Relaxed surfaces of MnCr2O4 (Fd-3m)

Miller indices refer to the conventional cell with roughly a = 8.4 Å. A slab's termination, or an adsorbate's site, needn't be the most stable one. Unless it was free, the lattice is the bulk crystal's, which may come from another functional.

A (310) slab (32 Cr, 16 Mn and 64 O atoms, net moment 32 μB), relaxed in r2SCAN+rVV10 with the first 46 atoms held:
112
Lattice="8.3893 0 0 0.1542 13.2271 0 0 0 25.0636" pbc="T T F"
Mn 5.254 2.671 10.531
Cr 6.35 5.967 10.537
Mn 7.445 9.263 10.542
Cr 6.427 12.581 10.537
O 4.365 6.032 10.678
O 8.411 12.655 10.673
O 1.987 1.484 11.13
O 2.282 8.098 11.13
Cr 8.389 1.342 11.202
Cr 4.272 7.956 11.202
O 6.403 1.201 11.273
O 6.261 7.814 11.273
O 0.132 3.257 11.73
O 4.178 9.88 11.726
Mn 3.135 0.014 11.872
Cr 2.117 3.331 11.867
Mn 1.098 6.649 11.862
Cr 2.194 9.945 11.867
O 4.101 3.406 12.003
O 0.209 10.01 12.008
Cr 4.233 5.32 12.532
O 6.22 5.462 12.46
Cr 8.505 11.934 12.532
O 6.515 12.076 12.46
O 2.247 5.179 12.603
O 2.105 11.792 12.603
O 8.257 0.63 13.056
O 4.365 7.235 13.06
Cr 6.273 0.696 13.197
Mn 7.368 3.992 13.202
Cr 6.35 7.309 13.197
Mn 5.332 10.627 13.192
O 4.288 0.761 13.338
O 8.334 7.384 13.333
O 2.205 2.827 13.79
O 2.064 9.44 13.79
O 6.184 2.543 13.933
Cr 4.195 2.685 13.862
O 6.48 9.157 13.933
Cr 8.466 9.298 13.862
O 4.101 4.608 14.386
O 0.209 11.213 14.39
Mn 1.021 1.377 14.522
Cr 2.117 4.674 14.527
Mn 3.212 7.97 14.532
Cr 2.194 11.287 14.527
O 5.99 2.957 7.239
O 2.463 2.704 7.414
Cr 4.096 3.216 7.65
O 8.228 11.298 7.629
O 4.516 5.147 7.672
Cr 6.456 4.664 7.949
Mn 7.107 1.564 7.988
O 8.357 4.731 8.048
O 4.484 11.322 8.037
Cr 6.538 11.363 8.005
Mn 4.733 7.149 8.16
O 2.232 0.1 8.582
O 6.581 6.551 8.62
O 2.122 6.783 8.573
Cr 4.247 13.128 8.645
O 6.3 13.157 8.606
Cr 0.187 6.592 8.689
Mn 1.108 11.874 9.012
Cr 2.104 1.928 9.135
O 4.113 1.87 9.086
Mn 3.104 5.162 9.183
O 0.259 8.444 9.176
O 0.101 2.031 9.315
Cr 2.132 8.568 9.298
O 4.168 8.641 9.289
Cr 0.053 3.955 9.841
O 6.43 4.143 9.786
Cr 4.289 10.579 9.81
O 6.29 10.739 9.803
O 2.295 10.445 9.933
O 1.998 3.805 9.973
O 8.33 5.864 10.433
O 4.456 12.474 10.432
O 0.147 4.766 14.646
O 4.181 11.392 14.634
O 6.108 0.253 15.101
O 6.408 6.807 15.13
Cr 4.165 0.077 15.223
O 2.013 6.521 15.254
Cr 8.405 6.675 15.263
O 2.307 13.112 15.273
O 4.251 1.993 15.752
O 8.318 8.627 15.769
Cr 6.274 8.678 15.773
Mn 7.241 11.992 15.785
Cr 6.258 2.116 15.93
O 4.405 8.78 15.91
O 8.271 2.118 16.008
Mn 5.175 5.407 16.043
O 6.435 3.946 16.448
Cr 8.283 4.119 16.427
Cr 4.357 10.646 16.392
O 1.951 4.093 16.45
O 2.357 10.707 16.451
O 6.305 10.43 16.563
Mn 0.503 10.145 16.87
O 0.173 5.921 17.029
O 4.168 12.516 17.01
Mn 2.875 2.435 17.101
Cr 2.222 5.895 17.053
Cr 2.252 12.612 17.12
O 0.305 12.248 17.266
O 3.905 5.917 17.453
Cr 8.19 0.93 17.558
O 6.544 1.454 17.734
O 1.761 1.077 17.909

A (310) slab (48 Cr, 24 Mn and 96 O atoms, net moment 48 μB), relaxed in r2SCAN+rVV10 with the first 62 atoms held:
168
Lattice="8.3893 0 0 0.1542 13.2271 0 0 0 30.3839" pbc="T T F"
Cr 4.233 5.32 12.532
O 6.22 5.462 12.46
Cr 8.505 11.934 12.532
O 6.515 12.076 12.46
O 2.247 5.179 12.603
O 2.105 11.792 12.603
O 8.257 0.63 13.056
O 4.365 7.235 13.06
Cr 6.273 0.696 13.197
Mn 7.368 3.992 13.202
Cr 6.35 7.309 13.197
Mn 5.332 10.627 13.192
O 4.288 0.761 13.338
O 8.334 7.384 13.333
O 2.205 2.827 13.79
O 2.064 9.44 13.79
O 6.184 2.543 13.933
Cr 4.195 2.685 13.862
O 6.48 9.157 13.933
Cr 8.466 9.298 13.862
O 4.101 4.608 14.386
O 0.209 11.213 14.39
Mn 1.021 1.377 14.522
Cr 2.117 4.674 14.527
Mn 3.212 7.97 14.532
Cr 2.194 11.287 14.527
O 0.132 4.739 14.668
O 4.178 11.362 14.663
O 6.143 0.191 15.12
O 6.438 6.805 15.12
Cr 4.156 0.049 15.192
Cr 8.428 6.663 15.192
O 2.028 6.521 15.264
O 2.324 13.135 15.263
O 4.288 1.964 15.72
O 8.334 8.586 15.716
Cr 6.273 2.038 15.857
Mn 5.254 5.355 15.852
Cr 6.35 8.652 15.857
Mn 7.445 11.948 15.862
O 8.257 2.113 15.993
O 4.365 8.717 15.998
Cr 8.389 4.027 16.522
O 1.987 4.169 16.45
Cr 4.272 10.641 16.522
O 2.282 10.783 16.45
O 6.403 3.886 16.593
O 6.261 10.499 16.594
O 4.178 12.564 17.046
O 0.132 5.942 17.051
Mn 3.135 2.699 17.192
Cr 2.117 6.016 17.187
Mn 1.098 9.333 17.182
Cr 2.194 12.63 17.187
O 4.101 6.091 17.323
O 0.209 12.695 17.328
O 6.361 1.534 17.78
O 6.22 8.147 17.78
O 1.951 1.25 17.924
Cr 8.351 1.392 17.852
O 2.247 7.864 17.924
Cr 4.233 8.005 17.852
O 5.998 2.958 7.257
O 2.466 2.701 7.415
O 8.23 11.291 7.626
Cr 4.102 3.211 7.653
O 4.528 5.137 7.678
Mn 7.111 1.56 7.993
Cr 6.46 4.662 7.982
O 4.497 11.327 8.047
Cr 6.544 11.372 8.021
O 8.365 4.717 8.068
Mn 4.744 7.128 8.198
O 2.24 0.096 8.587
O 6.607 6.55 8.642
O 2.151 6.767 8.586
O 6.306 13.163 8.626
Cr 0.214 6.572 8.7
Cr 4.257 13.127 8.661
Mn 1.121 11.861 8.996
Cr 2.103 1.924 9.131
O 4.109 1.869 9.091
O 0.304 8.433 9.133
Mn 3.109 5.132 9.179
O 0.104 2.028 9.317
Cr 2.169 8.552 9.315
O 4.196 8.648 9.299
O 6.432 4.149 9.822
Cr 4.305 10.585 9.819
O 6.304 10.745 9.82
Cr 0.05 3.951 9.86
O 2.308 10.44 9.925
O 1.996 3.789 9.984
Mn 5.226 2.667 10.546
O 8.357 5.868 10.46
Mn 7.502 9.252 10.463
O 4.461 12.481 10.452
O 4.378 6.041 10.62
Cr 6.376 5.994 10.569
Cr 6.442 12.59 10.568
O 8.417 12.634 10.659
O 1.967 1.472 11.141
Cr 8.396 1.317 11.19
Cr 4.3 7.967 11.204
O 2.315 8.107 11.163
O 6.398 1.209 11.275
O 6.284 7.83 11.282
O 0.119 3.232 11.737
O 4.183 9.872 11.719
Mn 3.108 0.022 11.875
Cr 2.101 3.304 11.873
Mn 1.125 6.662 11.901
Cr 2.196 9.97 11.862
O 4.096 3.411 12.008
O 0.206 10.006 12.007
O 8.246 3.309 18.373
O 4.364 9.926 18.382
Mn 5.201 0.067 18.469
Cr 6.249 3.418 18.512
Mn 7.347 6.677 18.524
Cr 6.352 9.968 18.525
O 4.269 3.482 18.648
O 8.337 10.061 18.664
O 2.201 5.504 19.103
O 2.082 12.11 19.102
O 6.166 5.246 19.239
Cr 4.2 5.405 19.199
O 6.508 11.831 19.241
Cr 8.491 11.953 19.172
O 4.112 7.323 19.72
O 0.063 0.645 19.759
Cr 2.065 0.721 19.822
Mn 1 4.071 19.813
Cr 2.139 7.34 19.817
O 4.052 0.849 19.928
O 0.161 7.438 19.949
Mn 3.261 10.663 19.926
O 6.099 2.958 20.407
Cr 4.159 2.771 20.523
O 6.422 9.489 20.46
O 2.151 2.566 20.562
O 2.03 9.193 20.558
Cr 8.423 9.346 20.579
Mn 7.085 1.48 21.097
O 4.252 4.687 21.072
O 8.344 11.294 21.079
Cr 6.308 11.37 21.089
Cr 6.256 4.806 21.251
O 8.269 4.796 21.316
O 4.445 11.475 21.273
Mn 5.191 8.103 21.388
Cr 4.23 0.122 21.701
O 1.965 6.763 21.75
Cr 8.299 6.795 21.732
O 2.229 0.167 21.752
O 6.448 6.633 21.763
O 6.336 13.126 21.871
Mn 0.51 12.854 22.136
O 4.022 1.989 22.308
O 0.191 8.59 22.344
Cr 2.102 2.073 22.412
Mn 2.882 5.117 22.427
Cr 2.232 8.564 22.357
O 0.159 1.718 22.573
O 3.91 8.598 22.784
Cr 8.197 3.62 22.873
O 6.547 4.14 23.047
O 1.766 3.757 23.221
